Relaxed point defects in Co9Al3Ti4 (I4/mmm)

Each is one defect in a periodic cell, named by the atoms that it adds and removes. Nearby atoms may have rearranged, and its site needn't be the most stable one. Unless it was free, the lattice is the bulk crystal's, which may come from another functional.

One interstitial H atom (Al12Co36HTi16, net moment 36.9 μB), relaxed in r2SCAN with the lattice free:
65
Lattice="5.8255 5.8192 -0.0047 0 5.8099 11.6384 0 -23.258 -23.2674" pbc="T T T"
Co 1.366 -18.879 -18.948
Co 4.328 -15.965 -18.891
Co 1.493 -15.963 -16.042
Co 4.326 -13.123 -16.042
Ti 5.823 -11.634 -14.59
Ti 2.909 -14.541 -14.523
Co 1.42 -16.03 -13.069
Co 1.418 -13.053 -13.07
Co 4.399 -13.053 -13.07
Co 4.402 -10.213 -13.079
Ti 2.909 -11.632 -11.651
Co 5.824 -11.632 -11.651
Ti 5.822 -8.721 -11.654
Al 2.909 -14.536 -11.635
Co 1.415 -13.05 -10.214
Co 1.415 -10.208 -10.234
Co 4.402 -10.208 -10.234
Co 4.392 -7.235 -10.233
Al 2.909 -11.607 -8.761
Ti 2.909 -8.723 -8.772
Al 5.807 -8.728 -8.746
Ti 5.803 -5.804 -8.721
Co 1.49 -10.155 -7.253
Co 1.493 -7.311 -7.252
Co 4.324 -7.311 -7.252
Co 4.359 -4.348 -7.291
Co 2.909 -8.728 -5.831
Ti 2.909 -5.766 -5.824
Al 5.812 -5.813 -5.826
Co 2.909 -2.95 -5.784
Ti 5.782 -2.913 -5.828
Co 1.492 -7.313 -4.404
Co 1.45 -4.368 -4.36
Co 4.367 -4.368 -4.36
Co 4.365 -1.463 -4.374
Ti 5.82 -0.005 -2.957
Al 0.002 -8.732 -2.918
Al 2.909 -5.827 -2.918
Ti 2.909 -2.918 -2.939
Co 1.415 -4.404 -1.44
Co 1.418 -1.424 -1.442
Co 4.399 -1.424 -1.442
Co 4.397 1.419 -1.44
Al 2.909 -2.914 -0.031
Ti 2.909 -0.003 -0.019
Co 5.819 -0.003 -0.017
Ti 5.821 2.908 -0.02
Co 1.426 -1.425 1.405
Co 1.428 1.426 1.41
Co 4.39 1.426 1.41
Co 4.403 4.399 1.415
Al 0.01 -2.918 2.892
Ti 0.014 0.006 2.918
Al 2.909 -0.008 2.9
Ti 2.909 2.897 2.891
Co 1.459 1.462 4.347
Co 4.452 4.379 4.319
H 2.909 4.049 4.637
Al 0.006 -0.003 5.813
Ti 0.035 2.896 5.811
Ti 2.909 5.775 5.814
Co 4.325 7.295 7.225
Co 1.453 4.347 7.265
Al 2.909 5.808 8.713
Al 5.815 8.716 8.711
